Relaxed point defects in GeZn4S6 (I-42d)

Each is one defect in a periodic cell, named by the atoms that it adds and removes. Nearby atoms may have rearranged, and its site needn't be the most stable one. Unless it was free, the lattice is the bulk crystal's, which may come from another functional.

One S vacancy (Ge8S47Zn32, charge +2), loosely relaxed in r2SCAN:
87
Lattice="0 10.8185 0 10.8185 5.4093 0 2.7046 -2.7046 -15.3758" pbc="T T T"
S 9.455 4.084 -14.266
S 6.778 6.726 -14.257
S 6.79 1.362 -14.217
S 4.067 4.038 -14.245
S 12.16 6.747 -14.24
S 9.446 9.469 -14.226
S 12.197 12.175 -14.141
Zn 5.454 2.727 -12.906
Zn 10.745 2.778 -12.895
Zn 8.148 5.388 -12.85
Zn 10.791 8.132 -12.893
Zn 8.152 10.854 -12.871
Zn 2.77 5.316 -12.832
Zn 5.793 7.837 -12.58
Zn 2.435 0.386 -12.512
S 4.145 1.405 -11.484
S 6.736 4.08 -11.53
S 12.151 4.064 -11.545
S 4.086 6.777 -11.546
S 9.506 6.763 -11.524
S 6.781 9.518 -11.497
S 12.142 9.463 -11.532
S 9.513 12.199 -11.534
Zn 8.112 2.721 -10.196
Zn 2.72 8.142 -10.182
Zn 10.827 10.843 -10.167
Zn 2.704 2.747 -10.144
Zn 5.407 5.403 -10.13
Zn 10.799 5.406 -10.122
Zn 8.163 8.122 -10.144
Zn 5.407 10.813 -10.1
S 12.188 12.201 -8.865
S 6.783 1.371 -8.842
S 9.464 4.039 -8.834
S 4.058 4.064 -8.82
S 6.772 6.779 -8.844
S 12.179 6.771 -8.847
S 4.057 9.453 -8.829
S 9.501 9.477 -8.832
Ge 2.701 0.002 -7.684
Ge 2.704 5.438 -7.688
Ge 8.111 5.405 -7.691
Ge 8.135 10.834 -7.689
S 4.065 1.337 -6.54
S 1.358 4.079 -6.544
S 6.76 4.075 -6.523
S 9.476 6.737 -6.534
S 4.068 6.759 -6.529
S 1.35 9.474 -6.532
S 6.77 9.498 -6.541
S 9.485 12.164 -6.517
Zn 2.713 2.709 -5.243
Zn 8.11 2.697 -5.223
Zn 5.398 5.404 -5.174
Zn 10.817 5.396 -5.179
Zn 2.714 8.118 -5.222
Zn 8.122 8.118 -5.25
Zn 5.421 10.827 -5.177
Zn 10.823 10.804 -5.178
S 1.349 1.387 -3.866
S 4.056 4.005 -3.855
S 1.389 6.754 -3.855
S 6.742 6.829 -3.877
S 4.06 9.435 -3.855
S 9.453 9.431 -3.856
S 9.464 4.015 -3.838
S 6.753 12.217 -3.841
Zn 8.009 5.387 -2.625
Zn 8.095 10.82 -2.556
Zn 2.742 10.864 -2.594
Zn 10.796 13.409 -2.568
Zn 5.381 2.689 -2.479
Zn 2.723 5.365 -2.518
Zn 5.399 8.122 -2.486
Zn 10.858 8.152 -2.549
S 6.772 4.056 -1.175
S 4.041 6.749 -1.176
S 9.447 6.755 -1.188
S 1.369 9.45 -1.186
S 6.764 9.484 -1.173
S 9.459 12.142 -1.161
S 1.376 4.007 -1.124
S 3.989 12.173 -1.121
Ge 10.471 15.868 -0.395
Ge 0.016 5.392 -0.025
Ge 5.408 5.411 -0.036
Ge 5.411 10.835 -0.032

One S vacancy (Ge8S47Zn32, charge -2), relaxed in r2SCAN:
87
Lattice="0 10.8185 0 10.8185 5.4093 0 2.7046 -2.7046 -15.3758" pbc="T T T"
Ge 8.102 2.702 -15.364
Ge 2.874 -2.505 -15.273
Ge 2.737 2.622 -15.337
Ge 8.039 8.126 -15.337
S 12.163 12.165 -14.295
S 6.783 1.334 -14.186
S 4.043 4.045 -14.214
S 9.39 4.075 -14.183
S 9.47 9.435 -14.213
S 12.398 6.622 -14.093
S 6.638 6.967 -14.088
Zn 10.873 2.675 -12.955
Zn 10.898 8.019 -12.952
Zn 3.288 -0.403 -12.861
Zn 5.398 2.704 -12.881
Zn 2.644 5.461 -12.916
Zn 8.017 5.496 -12.883
Zn 5.009 8.681 -12.88
Zn 8.151 10.799 -12.82
S 12.172 4.055 -11.592
S 9.521 6.748 -11.553
S 4.079 6.796 -11.593
S 12.124 9.46 -11.557
S 6.719 4.083 -11.536
S 6.795 9.493 -11.453
S 9.518 12.194 -11.53
S 4.141 1.41 -11.447
Zn 2.683 8.1 -10.265
Zn 2.699 2.727 -10.232
Zn 8.116 2.724 -10.243
Zn 10.861 5.377 -10.234
Zn 5.37 5.462 -10.226
Zn 8.163 8.11 -10.221
Zn 10.818 10.813 -10.192
Zn 5.458 10.856 -10.141
S 4.044 4.081 -8.867
S 9.472 4.053 -8.872
S 6.786 6.768 -8.869
S 12.178 6.759 -8.865
S 4.041 9.459 -8.874
S 12.162 12.187 -8.857
S 6.806 1.395 -8.814
S 9.493 9.458 -8.826
Ge 2.7 -0.015 -7.717
Ge 2.69 5.418 -7.715
Ge 8.114 5.396 -7.718
Ge 8.143 10.829 -7.698
S 4.05 1.33 -6.54
S 1.357 4.067 -6.536
S 6.763 4.069 -6.526
S 4.046 6.743 -6.534
S 9.455 6.717 -6.512
S 1.354 9.48 -6.517
S 6.777 9.496 -6.538
S 9.478 12.162 -6.511
Zn 2.692 2.683 -5.21
Zn 8.104 2.69 -5.193
Zn 5.394 5.404 -5.175
Zn 2.706 8.104 -5.195
Zn 8.102 8.103 -5.207
Zn 5.415 10.824 -5.171
Zn 10.82 10.804 -5.167
Zn 10.814 5.388 -5.128
S 4.043 4.015 -3.861
S 1.352 6.763 -3.858
S 6.722 6.795 -3.871
S 4.076 9.429 -3.867
S 9.45 9.435 -3.869
S 1.349 1.378 -3.846
S 9.457 3.98 -3.844
S 6.749 12.196 -3.818
Zn 5.369 2.7 -2.458
Zn 2.683 5.383 -2.505
Zn 8.117 5.418 -2.54
Zn 5.4 8.109 -2.465
Zn 10.747 8.065 -2.473
Zn 2.664 10.747 -2.507
Zn 8.097 10.776 -2.487
Zn 10.832 13.501 -2.441
S 1.371 3.99 -1.17
S 6.737 4.074 -1.182
S 4.03 6.745 -1.156
S 9.357 6.774 -1.237
S 1.372 9.406 -1.218
S 3.992 12.167 -1.163
S 6.718 9.473 -1.111
S 9.485 12.073 -1.146

One S vacancy (Ge8S47Zn32, charge +1, atomic moments summing to 0.6 μB), relaxed in r2SCAN:
87
Lattice="0 10.8185 0 10.8185 5.4093 0 2.7046 -2.7046 -15.3758" pbc="T T T"
S 9.469 4.056 -14.251
S 6.773 6.713 -14.257
S 6.781 1.347 -14.226
S 4.042 4.051 -14.23
S 12.155 6.737 -14.239
S 9.445 9.469 -14.224
S 12.18 12.148 -14.247
Zn 10.819 2.69 -12.953
Zn 5.446 2.732 -12.939
Zn 2.693 5.395 -12.89
Zn 8.15 5.37 -12.872
Zn 10.796 8.127 -12.9
Zn 8.149 10.855 -12.876
Zn 5.761 7.847 -12.612
Zn 2.452 0.353 -12.539
S 12.149 4.051 -11.557
S 4.078 6.778 -11.553
S 4.147 1.396 -11.501
S 6.727 4.073 -11.542
S 9.504 6.748 -11.538
S 6.767 9.512 -11.509
S 12.138 9.467 -11.545
S 9.516 12.193 -11.541
Zn 2.696 2.745 -10.178
Zn 8.108 2.711 -10.22
Zn 5.4 5.403 -10.152
Zn 2.713 8.135 -10.191
Zn 8.158 8.111 -10.175
Zn 10.817 10.83 -10.175
Zn 10.801 5.391 -10.14
Zn 5.4 10.807 -10.11
S 6.785 1.357 -8.852
S 6.776 6.768 -8.858
S 12.19 6.753 -8.863
S 12.189 12.183 -8.867
S 9.446 4.04 -8.846
S 4.044 4.065 -8.838
S 4.045 9.453 -8.832
S 9.478 9.47 -8.843
Ge 2.698 -0.004 -7.668
Ge 2.701 5.427 -7.675
Ge 8.106 5.403 -7.681
Ge 8.124 10.82 -7.68
S 4.064 1.341 -6.54
S 1.348 4.073 -6.539
S 6.748 4.064 -6.531
S 9.47 6.743 -6.539
S 4.064 6.758 -6.525
S 1.346 9.468 -6.522
S 6.762 9.479 -6.538
S 9.475 12.164 -6.527
Zn 2.71 2.706 -5.227
Zn 8.109 2.699 -5.215
Zn 5.408 5.409 -5.167
Zn 10.816 5.407 -5.168
Zn 2.711 8.111 -5.197
Zn 8.121 8.112 -5.226
Zn 5.414 10.82 -5.176
Zn 10.823 10.819 -5.17
S 1.346 1.398 -3.867
S 4.052 4.017 -3.854
S 9.466 4.011 -3.857
S 6.756 6.805 -3.862
S 4.065 9.439 -3.856
S 9.466 9.433 -3.861
S 1.359 6.776 -3.839
S 6.742 12.212 -3.846
Zn 8.098 5.4 -2.566
Zn 2.686 10.814 -2.565
Zn 8.104 10.816 -2.563
Zn 5.375 2.696 -2.478
Zn 2.696 5.373 -2.519
Zn 5.405 8.113 -2.492
Zn 10.798 8.105 -2.498
Zn 10.814 13.507 -2.497
S 6.763 4.057 -1.182
S 4.049 6.737 -1.176
S 9.447 6.737 -1.197
S 1.365 9.463 -1.198
S 6.754 9.491 -1.173
S 9.463 12.135 -1.172
S 1.353 4.014 -1.132
S 3.997 12.155 -1.139
Ge 0.014 0.001 -0.029
Ge 0.009 5.398 -0.018
Ge 5.413 5.403 -0.03
Ge 5.402 10.833 -0.024

One S vacancy (Ge8S47Zn32, charge -1, atomic moments summing to 0.6 μB), relaxed in r2SCAN:
87
Lattice="0 10.8185 0 10.8185 5.4093 0 2.7046 -2.7046 -15.3758" pbc="T T T"
Ge 2.742 2.635 -15.354
Ge 8.053 8.133 -15.349
Ge 2.88 -2.549 -15.198
S 12.178 12.171 -14.278
S 6.788 1.348 -14.201
S 4.04 4.042 -14.206
S 9.395 4.081 -14.19
S 9.463 9.445 -14.212
S 12.355 6.633 -14.136
S 6.645 6.931 -14.128
Zn 10.84 2.678 -12.954
Zn 10.868 8.025 -12.955
Zn 5.043 8.509 -12.954
Zn 3.071 -0.318 -12.886
Zn 5.403 2.696 -12.889
Zn 2.643 5.432 -12.896
Zn 8.015 5.476 -12.88
Zn 8.137 10.81 -12.839
S 12.161 4.039 -11.589
S 4.065 6.803 -11.597
S 9.495 6.754 -11.562
S 12.119 9.437 -11.561
S 4.127 1.343 -11.506
S 6.709 4.07 -11.538
S 6.711 9.486 -11.536
S 9.513 12.181 -11.533
Zn 8.099 8.109 -10.252
Zn 2.696 2.689 -10.246
Zn 8.115 2.719 -10.237
Zn 10.838 5.398 -10.232
Zn 5.382 5.454 -10.222
Zn 2.679 8.099 -10.238
Zn 10.818 10.797 -10.186
Zn 5.446 10.84 -10.136
S 4.04 4.066 -8.894
S 9.472 4.055 -8.879
S 6.766 6.769 -8.869
S 12.175 6.755 -8.871
S 4.046 9.447 -8.868
S 9.445 9.45 -8.867
S 12.165 12.172 -8.856
S 6.789 1.389 -8.827
Ge 2.702 -0.016 -7.717
Ge 2.696 5.401 -7.713
Ge 8.12 5.407 -7.722
Ge 8.123 10.82 -7.699
S 4.051 1.326 -6.541
S 1.355 4.069 -6.527
S 6.772 4.082 -6.529
S 4.047 6.734 -6.532
S 9.465 6.73 -6.524
S 1.357 9.48 -6.52
S 6.772 9.49 -6.521
S 9.473 12.146 -6.514
Zn 2.707 2.693 -5.208
Zn 8.12 2.706 -5.198
Zn 5.417 5.416 -5.162
Zn 2.71 8.106 -5.196
Zn 8.124 8.112 -5.2
Zn 5.413 10.827 -5.159
Zn 10.82 5.4 -5.14
Zn 10.83 10.818 -5.142
S 4.06 4.022 -3.856
S 4.068 9.432 -3.851
S 1.357 1.385 -3.845
S 9.472 4.001 -3.833
S 1.358 6.79 -3.826
S 6.766 6.795 -3.842
S 9.47 9.429 -3.839
S 6.767 12.203 -3.825
Zn 5.399 2.711 -2.469
Zn 2.711 5.397 -2.51
Zn 8.166 5.432 -2.494
Zn 5.415 8.116 -2.474
Zn 10.786 8.073 -2.454
Zn 2.672 10.774 -2.502
Zn 8.112 10.795 -2.491
Zn 10.831 13.53 -2.421
S 1.395 4.008 -1.16
S 6.76 4.082 -1.173
S 4.041 6.763 -1.156
S 1.371 9.457 -1.159
S 4.012 12.181 -1.162
S 9.457 6.758 -1.146
S 6.729 9.485 -1.118
S 9.488 12.095 -1.133
Ge 5.404 5.416 -0.005

One Zn vacancy (Ge8S48Zn31, charge -2), loosely relaxed in r2SCAN:
87
Lattice="0 10.8185 0 10.8185 5.4093 0 2.7046 -2.7046 -15.3758" pbc="T T T"
Ge 2.704 2.707 -15.359
Ge 8.118 2.706 -15.364
Ge 8.12 8.104 -15.361
Ge 2.705 8.11 -15.347
S 4.05 -1.352 -14.217
S 6.774 1.347 -14.22
S 4.031 4.064 -14.208
S 9.442 4.05 -14.197
S 6.778 6.769 -14.202
S 12.196 6.754 -14.211
S 9.449 9.472 -14.213
S 12.181 12.166 -14.208
Zn 5.4 2.702 -12.889
Zn 10.82 8.104 -12.89
Zn 2.669 -0.058 -12.79
Zn 10.865 2.745 -12.831
Zn 8.109 5.414 -12.824
Zn 2.742 5.459 -12.779
Zn 5.353 8.063 -12.831
Zn 8.11 10.821 -12.823
S 4.091 1.356 -11.539
S 6.741 4.033 -11.529
S 12.155 4.041 -11.51
S 4.072 6.772 -11.498
S 9.489 6.777 -11.519
S 6.703 9.485 -11.534
S 12.125 9.458 -11.544
S 9.522 12.146 -11.527
Zn 2.699 2.709 -10.213
Zn 8.148 2.69 -10.223
Zn 5.346 5.411 -10.222
Zn 10.886 5.394 -10.219
Zn 8.071 8.12 -10.223
Zn 5.333 10.782 -10.111
Zn 10.882 10.844 -10.107
S 6.779 1.362 -8.865
S 9.474 4.06 -8.863
S 6.75 6.752 -8.86
S 3.99 9.439 -8.881
S 9.44 9.45 -8.865
S 12.234 12.192 -8.884
S 4.056 4.022 -8.84
S 12.172 6.795 -8.839
Ge 2.755 -0.013 -7.763
Ge 2.654 5.421 -7.765
Ge 8.113 5.407 -7.733
Ge 8.11 10.817 -7.719
S 4.056 1.346 -6.499
S 1.364 4.06 -6.497
S 6.773 4.081 -6.521
S 4.044 6.71 -6.527
S 9.459 6.738 -6.529
S 1.378 9.51 -6.524
S 6.768 9.488 -6.52
S 9.464 12.148 -6.53
Zn 2.719 8.115 -5.256
Zn 2.717 2.708 -5.206
Zn 8.126 2.707 -5.226
Zn 5.4 5.413 -5.177
Zn 10.847 5.415 -5.188
Zn 8.124 8.117 -5.223
Zn 5.409 10.832 -5.176
Zn 10.839 10.82 -5.186
S 9.475 4.029 -3.856
S 1.359 6.809 -3.852
S 4.061 9.43 -3.851
S 1.363 1.387 -3.83
S 4.065 4.025 -3.829
S 6.769 6.799 -3.848
S 9.476 9.431 -3.848
S 6.776 12.214 -3.843
Zn 5.418 2.704 -2.478
Zn 2.703 5.42 -2.533
Zn 8.126 5.414 -2.532
Zn 5.414 8.117 -2.488
Zn 10.824 8.11 -2.477
Zn 2.713 10.812 -2.52
Zn 8.127 10.822 -2.533
Zn 10.824 13.53 -2.486
S 1.354 4.08 -1.173
S 6.772 4.077 -1.17
S 9.468 6.746 -1.165
S 4.06 6.751 -1.17
S 1.356 9.48 -1.165
S 6.774 9.482 -1.174
S 4.068 12.152 -1.165
S 9.47 12.161 -1.174

One Zn vacancy (Ge8S48Zn31, charge -1, atomic moments summing to 0.7 μB), loosely relaxed in r2SCAN:
87
Lattice="0 10.8185 0 10.8185 5.4093 0 2.7046 -2.7046 -15.3758" pbc="T T T"
Ge 2.706 2.703 -15.363
Ge 8.132 2.702 -15.355
Ge 2.707 8.108 -15.355
Ge 8.107 8.109 -15.353
S 4.042 -1.345 -14.215
S 6.778 1.346 -14.214
S 4.042 4.062 -14.215
S 9.46 4.051 -14.182
S 6.761 6.77 -14.188
S 12.183 6.754 -14.218
S 9.449 9.472 -14.21
S 12.178 12.168 -14.208
Zn 5.404 2.703 -12.894
Zn 10.812 8.101 -12.894
Zn 2.668 -0.033 -12.812
Zn 10.883 2.736 -12.821
Zn 2.737 5.442 -12.815
Zn 8.108 5.413 -12.831
Zn 5.337 8.088 -12.83
Zn 8.111 10.819 -12.825
S 12.13 9.457 -11.551
S 4.09 1.359 -11.54
S 6.726 4.049 -11.527
S 12.178 4.062 -11.491
S 4.065 6.745 -11.498
S 9.501 6.759 -11.516
S 6.701 9.485 -11.522
S 9.524 12.15 -11.518
Zn 2.697 2.708 -10.221
Zn 8.134 2.7 -10.229
Zn 5.356 5.407 -10.185
Zn 10.884 5.405 -10.184
Zn 8.086 8.116 -10.23
Zn 5.344 10.802 -10.117
Zn 10.874 10.827 -10.122
S 6.777 1.362 -8.862
S 9.467 4.06 -8.866
S 6.761 6.758 -8.859
S 3.922 9.445 -8.95
S 9.448 9.452 -8.865
S 12.29 12.178 -8.936
S 4.053 4.012 -8.834
S 12.175 6.808 -8.827
Ge 2.732 0.002 -7.734
Ge 2.678 5.401 -7.732
Ge 8.113 5.406 -7.72
Ge 8.112 10.815 -7.717
S 4.057 1.342 -6.511
S 1.359 4.066 -6.502
S 6.768 4.074 -6.528
S 4.049 6.726 -6.537
S 9.467 6.742 -6.538
S 1.368 9.499 -6.531
S 6.75 9.484 -6.542
S 9.482 12.148 -6.549
Zn 2.719 2.709 -5.2
Zn 8.128 2.704 -5.231
Zn 5.411 5.418 -5.176
Zn 10.834 5.412 -5.181
Zn 2.714 8.114 -5.241
Zn 8.12 8.114 -5.233
Zn 5.411 10.827 -5.171
Zn 10.827 10.818 -5.17
S 9.471 4.024 -3.858
S 4.061 9.43 -3.852
S 9.461 9.433 -3.85
S 1.361 1.384 -3.84
S 4.069 4.031 -3.837
S 1.362 6.801 -3.849
S 6.772 6.802 -3.85
S 6.779 12.207 -3.849
Zn 5.42 2.704 -2.481
Zn 2.711 5.417 -2.519
Zn 8.127 5.414 -2.53
Zn 5.415 8.116 -2.484
Zn 10.823 8.113 -2.485
Zn 2.712 10.815 -2.52
Zn 8.121 10.821 -2.515
Zn 10.824 13.527 -2.487
S 1.355 4.074 -1.169
S 6.775 4.073 -1.167
S 4.071 6.747 -1.156
S 9.473 6.747 -1.165
S 1.357 9.479 -1.165
S 6.763 9.482 -1.158
S 4.065 12.156 -1.165
S 9.472 12.162 -1.165

One Ge vacancy (Ge7S48Zn32, charge -4), relaxed in r2SCAN:
87
Lattice="0 10.8185 0 10.8185 5.4093 0 2.7046 -2.7046 -15.3758" pbc="T T T"
Ge 2.706 2.703 -15.368
Ge 8.136 2.698 -15.369
Ge 8.091 8.12 -15.372
S 4.21 -1.16 -14.252
S 12.017 11.978 -14.25
S 6.774 1.324 -14.232
S 4.021 4.035 -14.158
S 9.452 4.024 -14.157
S 6.778 6.792 -14.157
S 12.203 6.785 -14.159
S 9.447 9.491 -14.227
Zn 2.82 -0.102 -12.95
Zn 10.938 2.573 -13
Zn 5.282 8.238 -13.002
Zn 5.38 2.649 -12.911
Zn 8.114 5.407 -12.878
Zn 2.582 5.506 -12.945
Zn 10.845 8.169 -12.908
Zn 8.103 10.815 -12.837
S 12.134 4.049 -11.565
S 4.096 6.761 -11.56
S 4.087 1.366 -11.459
S 6.713 4.048 -11.541
S 9.516 6.765 -11.529
S 6.761 9.438 -11.48
S 12.137 9.445 -11.456
S 9.457 12.187 -11.485
Zn 2.707 8.113 -10.296
Zn 2.694 2.691 -10.193
Zn 8.075 2.698 -10.213
Zn 5.391 5.422 -10.219
Zn 10.841 5.377 -10.212
Zn 8.146 8.119 -10.201
Zn 5.413 10.794 -10.186
Zn 10.798 10.826 -10.188
S 4.048 4.069 -8.851
S 9.437 4.059 -8.864
S 6.794 6.741 -8.858
S 4.021 9.451 -8.853
S 12.195 12.182 -8.87
S 6.751 1.349 -8.826
S 12.173 6.733 -8.832
S 9.469 9.473 -8.814
Ge 2.693 -0.021 -7.671
Ge 2.704 5.419 -7.701
Ge 8.117 5.398 -7.67
Ge 8.117 10.834 -7.68
S 1.359 4.061 -6.558
S 4.049 1.34 -6.529
S 6.763 4.051 -6.519
S 4.064 6.748 -6.548
S 9.464 6.733 -6.505
S 1.343 9.483 -6.491
S 6.761 9.487 -6.544
S 9.475 12.187 -6.549
Zn 2.677 2.689 -5.181
Zn 8.153 2.723 -5.165
Zn 5.395 5.402 -5.167
Zn 2.728 8.114 -5.186
Zn 8.102 8.114 -5.182
Zn 5.423 10.823 -5.166
Zn 10.832 10.824 -5.191
Zn 10.816 5.416 -5.075
S 4.044 4.024 -3.852
S 1.339 6.789 -3.907
S 6.719 6.786 -3.895
S 4.108 9.435 -3.892
S 9.488 9.45 -3.917
S 6.778 12.201 -3.852
S 1.349 1.398 -3.817
S 9.474 4.021 -3.81
Zn 5.416 2.704 -2.46
Zn 2.671 5.466 -2.512
Zn 5.419 8.11 -2.474
Zn 8.147 10.768 -2.513
Zn 8.231 5.542 -2.432
Zn 10.703 8.014 -2.377
Zn 2.593 10.686 -2.441
Zn 10.934 13.629 -2.367
S 1.331 4.098 -1.215
S 6.763 4.101 -1.217
S 4.061 12.129 -1.223
S 9.49 12.13 -1.213
S 4.059 6.76 -1.14
S 9.275 6.943 -1.134
S 1.544 9.3 -1.13
S 6.767 9.469 -1.137

One Ge vacancy (Ge7S48Zn32, charge -3, atomic moments summing to 0.6 μB), relaxed in r2SCAN:
87
Lattice="0 10.8185 0 10.8185 5.4093 0 2.7046 -2.7046 -15.3758" pbc="T T T"
S 4.148 -1.225 -14.307
S 12.08 12.04 -14.3
S 6.764 1.336 -14.224
S 4.015 4.035 -14.166
S 9.429 4.023 -14.161
S 6.792 6.794 -14.166
S 12.211 6.782 -14.165
S 9.454 9.479 -14.218
Zn 10.925 2.581 -13.008
Zn 5.289 8.224 -13.011
Zn 2.814 -0.103 -12.949
Zn 5.374 2.663 -12.899
Zn 8.11 5.412 -12.859
Zn 2.591 5.501 -12.945
Zn 10.846 8.146 -12.897
Zn 8.104 10.818 -12.843
S 12.137 4.036 -11.576
S 4.09 6.768 -11.571
S 4.076 1.35 -11.484
S 6.708 4.049 -11.54
S 9.514 6.766 -11.524
S 6.732 9.445 -11.518
S 12.143 9.459 -11.485
S 9.487 12.179 -11.515
Zn 2.704 8.111 -10.272
Zn 2.698 2.699 -10.202
Zn 8.098 2.7 -10.236
Zn 5.381 5.423 -10.214
Zn 10.843 5.376 -10.214
Zn 8.117 8.122 -10.22
Zn 5.412 10.804 -10.183
Zn 10.802 10.818 -10.179
S 9.451 4.047 -8.871
S 4.054 4.057 -8.851
S 6.777 6.753 -8.862
S 4.035 9.449 -8.855
S 12.181 12.185 -8.862
S 6.758 1.363 -8.845
S 12.171 6.744 -8.846
S 9.458 9.46 -8.83
Ge 2.698 -0.014 -7.689
Ge 2.7 5.411 -7.71
Ge 8.118 5.399 -7.697
Ge 8.112 10.833 -7.696
S 4.044 1.334 -6.521
S 1.363 4.066 -6.54
S 6.777 4.064 -6.515
S 4.056 6.734 -6.538
S 9.457 6.73 -6.513
S 1.349 9.493 -6.499
S 6.766 9.498 -6.529
S 9.466 12.17 -6.535
Zn 2.682 2.688 -5.169
Zn 8.155 2.726 -5.159
Zn 5.407 5.406 -5.156
Zn 2.725 8.117 -5.19
Zn 8.109 8.117 -5.182
Zn 10.829 10.825 -5.174
Zn 10.816 5.417 -5.094
Zn 5.418 10.829 -5.147
S 1.343 6.799 -3.882
S 6.739 6.787 -3.871
S 4.086 9.44 -3.867
S 9.489 9.442 -3.89
S 1.345 1.392 -3.802
S 4.045 4.026 -3.842
S 9.483 4.024 -3.796
S 6.784 12.204 -3.839
Zn 5.417 2.706 -2.463
Zn 2.672 5.444 -2.512
Zn 5.416 8.112 -2.476
Zn 8.146 10.781 -2.512
Zn 8.229 5.529 -2.426
Zn 10.709 8.018 -2.374
Zn 2.598 10.709 -2.43
Zn 10.932 13.622 -2.365
S 1.339 4.079 -1.203
S 6.762 4.097 -1.204
S 4.066 12.135 -1.205
S 9.485 12.142 -1.202
S 4.045 6.763 -1.144
S 9.299 6.917 -1.09
S 1.523 9.326 -1.088
S 6.781 9.461 -1.138
Ge 0.004 5.405 -0.006
Ge 5.418 5.403 -0.005
Ge 5.403 10.819 -0.007

One interstitial S atom (Ge8S49Zn32, charge -2), loosely relaxed in r2SCAN:
89
Lattice="0 10.8185 0 10.8185 5.4093 0 2.7046 -2.7046 -15.3758" pbc="T T T"
Ge 2.717 -2.669 -15.368
Ge 8.057 2.742 -15.371
Ge 8.133 8.122 -15.37
S 13.505 9.532 -15.339
S 4.053 -1.35 -14.154
S 6.787 1.345 -14.164
S 9.421 4.087 -14.208
S 6.779 6.775 -14.202
S 9.48 9.449 -14.177
S 12.236 12.25 -14.114
S 12.052 6.493 -13.984
S 4.414 4.319 -13.922
Zn 10.817 2.77 -12.886
Zn 5.413 8.105 -12.869
Zn 10.868 8.067 -12.89
Zn 5.439 2.671 -12.814
Zn 2.807 5.438 -12.763
Zn 8.1 5.419 -12.821
Zn 8.149 10.82 -12.843
Zn 2.715 -0.049 -12.743
S 4.112 1.332 -11.458
S 9.468 6.781 -11.472
S 6.741 9.483 -11.515
S 12.154 9.479 -11.533
S 9.523 12.183 -11.516
S 6.783 4.049 -11.438
S 12.116 4.025 -11.413
S 4.121 6.85 -11.397
Zn 2.704 2.723 -10.222
Zn 8.161 2.7 -10.166
Zn 8.097 8.13 -10.182
Zn 10.84 10.816 -10.176
Zn 5.421 5.409 -10.138
Zn 10.794 5.431 -10.137
Zn 2.692 8.13 -10.12
Zn 5.435 10.81 -10.124
S 6.793 1.367 -8.821
S 4.045 4.052 -8.835
S 9.469 4.061 -8.793
S 6.748 6.792 -8.819
S 12.177 6.794 -8.843
S 4.063 9.471 -8.804
S 9.465 9.479 -8.844
S 12.163 12.168 -8.807
Ge 2.702 0.022 -7.699
Ge 2.705 5.408 -7.677
Ge 8.096 5.429 -7.688
Ge 8.125 10.823 -7.668
S 4.062 1.356 -6.559
S 9.458 6.8 -6.589
S 1.363 9.475 -6.56
S 1.367 4.083 -6.499
S 6.737 4.103 -6.529
S 4.036 6.749 -6.49
S 6.758 9.479 -6.532
S 9.464 12.16 -6.497
Zn 10.821 5.448 -5.27
Zn 2.767 2.74 -5.201
Zn 8.081 2.72 -5.193
Zn 2.655 8.098 -5.165
Zn 8.112 8.11 -5.214
Zn 5.359 10.807 -5.195
Zn 5.417 5.429 -5.124
Zn 10.827 10.83 -5.134
S 1.408 1.34 -3.96
S 9.461 4.134 -3.986
S 4.029 9.428 -3.853
S 9.498 9.386 -3.902
S 6.679 12.189 -3.942
S 4.075 4.052 -3.826
S 1.311 6.799 -3.783
S 6.763 6.817 -3.821
Zn 10.936 8.045 -2.557
Zn 5.447 2.7 -2.487
Zn 8.137 5.389 -2.523
Zn 5.362 8.11 -2.461
Zn 8.188 10.835 -2.541
Zn 2.725 10.867 -2.517
Zn 10.709 13.565 -2.494
Zn 2.6 5.328 -2.436
S 8.872 12.717 -1.51
S 1.493 3.807 -1.155
S 3.978 6.764 -1.166
S 9.487 6.762 -1.2
S 1.341 9.549 -1.217
S 6.738 9.499 -1.208
S 6.735 4.118 -1.133
S 4.071 12.188 -1.14
Ge 10.146 10.16 -0.625
